Relaxed structures from a DFT study of CH3OH adsorbed on Si-terminated Mo3Si(110)

They can include metastable forms and reference structures, such as a clean host or a free molecule. Learned potentials proposed many of the starting structures, and made any amorphous part.

A slab (CH4Mo48OSi24), relaxed in rev-vdW-DF2 with the first 32 atoms held:
78
Lattice="11.9807 0 0 -3.9936 11.2955 0 0 0 22.5" pbc="T T F"
Si 5.99 0 6
Si 9.984 1.412 6
Si 1.997 2.824 6
Si 5.99 4.236 6
Si -1.997 5.648 6
Si 1.997 7.06 6
Si 5.99 8.472 6
Si -1.997 9.884 6
Mo 0.499 0.706 6.865
Mo 3.494 0.706 6.865
Mo -0.499 3.53 6.865
Mo 8.486 3.53 6.865
Mo 4.493 6.354 6.865
Mo 7.488 6.354 6.865
Mo 0.499 9.178 6.865
Mo 3.494 9.178 6.865
Mo 7.987 0.706 7.729
Mo 5.99 2.118 7.729
Mo 3.994 3.53 7.729
Mo 1.997 4.942 7.729
Mo 0 6.354 7.729
Mo -1.997 7.766 7.729
Mo 7.987 9.178 7.729
Mo 5.99 10.589 7.729
Mo 1.498 2.118 8.594
Mo 10.483 2.118 8.594
Mo 6.489 4.942 8.594
Mo 9.485 4.942 8.594
Mo 2.496 7.766 8.594
Mo 5.491 7.766 8.594
Mo -1.498 10.589 8.594
Mo 1.498 10.589 8.594
Si 0.008 0.012 9.434
Si 3.98 1.401 9.437
Si 7.992 2.837 9.438
Si -0.005 4.219 9.437
Si 3.996 5.65 9.445
Si 7.976 7.047 9.435
Si 0.011 8.481 9.438
Si 3.985 9.869 9.435
Mo 9.424 0.62 10.316
Mo 6.549 0.791 10.316
Mo 5.417 3.457 10.316
Mo 2.561 3.623 10.335
Mo 1.455 6.26 10.317
Mo -1.437 6.438 10.315
Mo -2.557 9.091 10.315
Mo 6.548 9.26 10.319
Mo 1.993 0.701 11.155
Mo -0.003 2.112 11.157
Mo 9.981 3.524 11.158
Mo 7.991 4.944 11.153
Mo 5.984 6.35 11.166
Mo 3.992 7.761 11.166
Mo 1.998 9.181 11.155
Mo -0.003 10.585 11.159
Mo 4.435 2.039 12.089
Mo 7.541 2.168 12.105
Mo 0.442 4.861 12.084
Mo 8.44 7.7 12.101
Mo -0.465 7.828 12.105
Mo 4.446 10.521 12.101
Mo 7.538 10.658 12.099
Mo 3.57 5.061 12.216
Si 6.032 0.059 12.686
Si 9.941 1.344 12.688
Si 2.039 2.882 12.686
Si 5.978 4.147 12.663
Si -1.955 5.707 12.684
Si 1.92 7.014 12.672
Si 6.036 8.535 12.688
Si -2.044 9.82 12.687
O 3.591 5.07 14.545
H 3.911 4.172 14.763
H 5.428 5.997 15.012
H 3.964 7.031 15.004
C 4.362 6.048 15.285
H 4.223 5.877 16.361

A slab (CH4Mo48OSi24), relaxed in rev-vdW-DF2 with the first 32 atoms held:
78
Lattice="11.9807 0 0 -3.9936 11.2955 0 0 0 22.5" pbc="T T F"
Si 5.99 0 6
Si 9.984 1.412 6
Si 1.997 2.824 6
Si 5.99 4.236 6
Si -1.997 5.648 6
Si 1.997 7.06 6
Si 5.99 8.472 6
Si -1.997 9.884 6
Mo 0.499 0.706 6.865
Mo 3.494 0.706 6.865
Mo -0.499 3.53 6.865
Mo 8.486 3.53 6.865
Mo 4.493 6.354 6.865
Mo 7.488 6.354 6.865
Mo 0.499 9.178 6.865
Mo 3.494 9.178 6.865
Mo 7.987 0.706 7.729
Mo 5.99 2.118 7.729
Mo 3.994 3.53 7.729
Mo 1.997 4.942 7.729
Mo 0 6.354 7.729
Mo -1.997 7.766 7.729
Mo 7.987 9.178 7.729
Mo 5.99 10.589 7.729
Mo 1.498 2.118 8.594
Mo 10.483 2.118 8.594
Mo 6.489 4.942 8.594
Mo 9.485 4.942 8.594
Mo 2.496 7.766 8.594
Mo 5.491 7.766 8.594
Mo -1.498 10.589 8.594
Mo 1.498 10.589 8.594
Si 0.008 0.012 9.436
Si 3.98 1.4 9.437
Si 7.994 2.837 9.437
Si -0.008 4.218 9.437
Si 3.996 5.652 9.448
Si 7.976 7.047 9.434
Si 0.009 8.482 9.437
Si 3.986 9.868 9.435
Mo 9.425 0.62 10.316
Mo 6.55 0.79 10.315
Mo 5.418 3.456 10.314
Mo 2.558 3.619 10.33
Mo 1.451 6.26 10.31
Mo -1.438 6.439 10.315
Mo -2.557 9.093 10.316
Mo 6.546 9.258 10.322
Mo 1.993 0.704 11.16
Mo -0.001 2.114 11.16
Mo 9.982 3.525 11.158
Mo 7.993 4.945 11.152
Mo 5.987 6.351 11.17
Mo 3.989 7.76 11.171
Mo 1.997 9.181 11.154
Mo -0.004 10.586 11.158
Mo 4.438 2.038 12.085
Mo 7.541 2.169 12.102
Mo 0.445 4.87 12.087
Mo 8.44 7.7 12.101
Mo -0.468 7.832 12.105
Mo 4.446 10.524 12.101
Mo 7.537 10.659 12.1
Mo 3.573 5.052 12.195
Si 6.032 0.06 12.685
Si 9.942 1.346 12.689
Si 2.047 2.897 12.688
Si 5.978 4.143 12.66
Si -1.954 5.707 12.684
Si 1.911 7.015 12.661
Si 6.035 8.536 12.695
Si -2.046 9.822 12.689
O 3.737 5.454 14.512
H 4.521 6.037 14.54
H 4.676 3.788 15.395
H 2.893 3.894 15.523
C 3.826 4.467 15.562
H 3.915 4.976 16.532

A slab (CH4Mo48OSi24), relaxed in rev-vdW-DF2 with the first 32 atoms held:
78
Lattice="11.9807 0 0 -3.9936 11.2955 0 0 0 22.5" pbc="T T F"
Si 5.99 0 6
Si 9.984 1.412 6
Si 1.997 2.824 6
Si 5.99 4.236 6
Si -1.997 5.648 6
Si 1.997 7.06 6
Si 5.99 8.472 6
Si -1.997 9.884 6
Mo 0.499 0.706 6.865
Mo 3.494 0.706 6.865
Mo -0.499 3.53 6.865
Mo 8.486 3.53 6.865
Mo 4.493 6.354 6.865
Mo 7.488 6.354 6.865
Mo 0.499 9.178 6.865
Mo 3.494 9.178 6.865
Mo 7.987 0.706 7.729
Mo 5.99 2.118 7.729
Mo 3.994 3.53 7.729
Mo 1.997 4.942 7.729
Mo 0 6.354 7.729
Mo -1.997 7.766 7.729
Mo 7.987 9.178 7.729
Mo 5.99 10.589 7.729
Mo 1.498 2.118 8.594
Mo 10.483 2.118 8.594
Mo 6.489 4.942 8.594
Mo 9.485 4.942 8.594
Mo 2.496 7.766 8.594
Mo 5.491 7.766 8.594
Mo -1.498 10.589 8.594
Mo 1.498 10.589 8.594
Si 0.002 0.002 9.445
Si 3.983 1.399 9.434
Si 7.998 2.834 9.438
Si -0.009 4.221 9.434
Si 4.002 5.66 9.433
Si 7.973 7.048 9.437
Si 0.005 8.485 9.438
Si 3.988 9.867 9.437
Mo 9.442 0.612 10.316
Mo 6.55 0.79 10.314
Mo 5.429 3.444 10.315
Mo 2.554 3.612 10.319
Mo 1.437 6.267 10.316
Mo -1.438 6.439 10.315
Mo -2.572 9.104 10.318
Mo 6.556 9.271 10.337
Mo 1.991 0.703 11.165
Mo 0 2.112 11.166
Mo 9.986 3.534 11.153
Mo 7.984 4.938 11.159
Mo 5.986 6.348 11.155
Mo 3.99 7.758 11.155
Mo 1.994 9.171 11.157
Mo 0.006 10.592 11.152
Mo 4.445 2.052 12.101
Mo 7.522 2.181 12.105
Mo 0.453 4.873 12.102
Mo 3.542 5.006 12.101
Mo 8.428 7.687 12.092
Mo -0.445 7.815 12.104
Mo 4.436 10.506 12.081
Mo 7.559 10.709 12.232
Si 6.034 0.058 12.684
Si 9.91 1.371 12.665
Si 2.041 2.883 12.689
Si 5.943 4.171 12.687
Si -1.954 5.707 12.685
Si 1.956 6.991 12.688
Si 6.029 8.526 12.685
Si -2.001 9.799 12.66
O 7.723 10.749 14.546
H 8.272 9.954 14.703
H 5.931 9.976 15.334
H 10.151 0.456 15.413
C 6.658 10.783 15.523
H 7.091 10.691 16.528

A slab (CH4Mo48OSi24), relaxed in rev-vdW-DF2 with the first 32 atoms held:
78
Lattice="11.9807 0 0 -3.9936 11.2955 0 0 0 22.5" pbc="T T F"
Si 5.99 0 6
Si 9.984 1.412 6
Si 1.997 2.824 6
Si 5.99 4.236 6
Si -1.997 5.648 6
Si 1.997 7.06 6
Si 5.99 8.472 6
Si -1.997 9.884 6
Mo 0.499 0.706 6.865
Mo 3.494 0.706 6.865
Mo -0.499 3.53 6.865
Mo 8.486 3.53 6.865
Mo 4.493 6.354 6.865
Mo 7.488 6.354 6.865
Mo 0.499 9.178 6.865
Mo 3.494 9.178 6.865
Mo 7.987 0.706 7.729
Mo 5.99 2.118 7.729
Mo 3.994 3.53 7.729
Mo 1.997 4.942 7.729
Mo 0 6.354 7.729
Mo -1.997 7.766 7.729
Mo 7.987 9.178 7.729
Mo 5.99 10.589 7.729
Mo 1.498 2.118 8.594
Mo 10.483 2.118 8.594
Mo 6.489 4.942 8.594
Mo 9.485 4.942 8.594
Mo 2.496 7.766 8.594
Mo 5.491 7.766 8.594
Mo -1.498 10.589 8.594
Mo 1.498 10.589 8.594
Si 0.009 0.012 9.439
Si 3.982 1.396 9.441
Si 8 2.835 9.436
Si -0.011 4.222 9.439
Si 4 5.663 9.436
Si 7.978 7.047 9.438
Si 0.009 8.485 9.438
Si 3.985 9.869 9.438
Mo 9.426 0.618 10.319
Mo 6.547 0.789 10.314
Mo 5.431 3.444 10.308
Mo 2.555 3.612 10.314
Mo 1.434 6.269 10.317
Mo -1.441 6.439 10.321
Mo -2.555 9.094 10.321
Mo 6.55 9.258 10.324
Mo 1.999 0.709 11.166
Mo 0.001 2.118 11.164
Mo 9.982 3.529 11.164
Mo 7.982 4.936 11.155
Mo 5.987 6.344 11.159
Mo 3.993 7.764 11.163
Mo 1.998 9.178 11.163
Mo 0.001 10.592 11.165
Mo 4.474 2.09 12.113
Mo 7.524 2.187 12.096
Mo 0.453 4.876 12.105
Mo 3.547 5.001 12.094
Mo 8.443 7.701 12.113
Mo -0.451 7.835 12.105
Mo 4.446 10.523 12.106
Mo 7.536 10.658 12.106
Si 6.034 0.067 12.687
Si 9.933 1.351 12.689
Si 2.047 2.89 12.688
Si 5.96 4.19 12.732
Si -1.952 5.715 12.691
Si 1.954 6.993 12.686
Si 6.04 8.533 12.697
Si -2.041 9.822 12.692
H 6.723 5.91 14.271
O 6.4 5.027 14.576
H 8.355 4.282 14.837
C 7.414 4.382 15.399
H 7.019 3.391 15.649
H 7.558 4.977 16.309

A slab (CH4Mo48OSi24), relaxed in rev-vdW-DF2 with the first 32 atoms held:
78
Lattice="11.9807 0 0 -3.9936 11.2955 0 0 0 22.5" pbc="T T F"
Si 5.99 0 6
Si 9.984 1.412 6
Si 1.997 2.824 6
Si 5.99 4.236 6
Si -1.997 5.648 6
Si 1.997 7.06 6
Si 5.99 8.472 6
Si -1.997 9.884 6
Mo 0.499 0.706 6.865
Mo 3.494 0.706 6.865
Mo -0.499 3.53 6.865
Mo 8.486 3.53 6.865
Mo 4.493 6.354 6.865
Mo 7.488 6.354 6.865
Mo 0.499 9.178 6.865
Mo 3.494 9.178 6.865
Mo 7.987 0.706 7.729
Mo 5.99 2.118 7.729
Mo 3.994 3.53 7.729
Mo 1.997 4.942 7.729
Mo 0 6.354 7.729
Mo -1.997 7.766 7.729
Mo 7.987 9.178 7.729
Mo 5.99 10.589 7.729
Mo 1.498 2.118 8.594
Mo 10.483 2.118 8.594
Mo 6.489 4.942 8.594
Mo 9.485 4.942 8.594
Mo 2.496 7.766 8.594
Mo 5.491 7.766 8.594
Mo -1.498 10.589 8.594
Mo 1.498 10.589 8.594
Si 0.003 0.004 9.448
Si 3.982 1.4 9.435
Si 7.997 2.834 9.437
Si -0.008 4.221 9.434
Si 4.002 5.66 9.436
Si 7.973 7.047 9.437
Si 0.007 8.484 9.437
Si 3.987 9.867 9.437
Mo 9.44 0.613 10.313
Mo 6.548 0.791 10.314
Mo 5.429 3.445 10.316
Mo 2.553 3.61 10.322
Mo 1.438 6.268 10.316
Mo -1.437 6.438 10.315
Mo -2.569 9.103 10.311
Mo 6.552 9.266 10.331
Mo 1.992 0.701 11.171
Mo -0.001 2.115 11.17
Mo 9.985 3.537 11.152
Mo 7.983 4.939 11.158
Mo 5.987 6.352 11.161
Mo 3.993 7.762 11.16
Mo 1.995 9.173 11.158
Mo 0.003 10.591 11.154
Mo 4.446 2.052 12.101
Mo 7.518 2.185 12.102
Mo 0.453 4.876 12.101
Mo 3.543 5.011 12.099
Mo 8.436 7.691 12.087
Mo -0.447 7.817 12.105
Mo 4.435 10.511 12.085
Mo 7.565 10.701 12.197
Si 6.033 0.059 12.685
Si 9.9 1.37 12.658
Si 2.043 2.888 12.695
Si 5.942 4.174 12.689
Si -1.955 5.708 12.684
Si 1.955 6.994 12.689
Si 6.042 8.544 12.689
Si -2.011 9.788 12.661
H 0.239 0.614 14.532
O 7.886 10.993 14.514
H 10.018 0.157 15.387
H 6.605 9.764 15.521
C 6.907 10.816 15.56
H 7.369 11.041 16.532
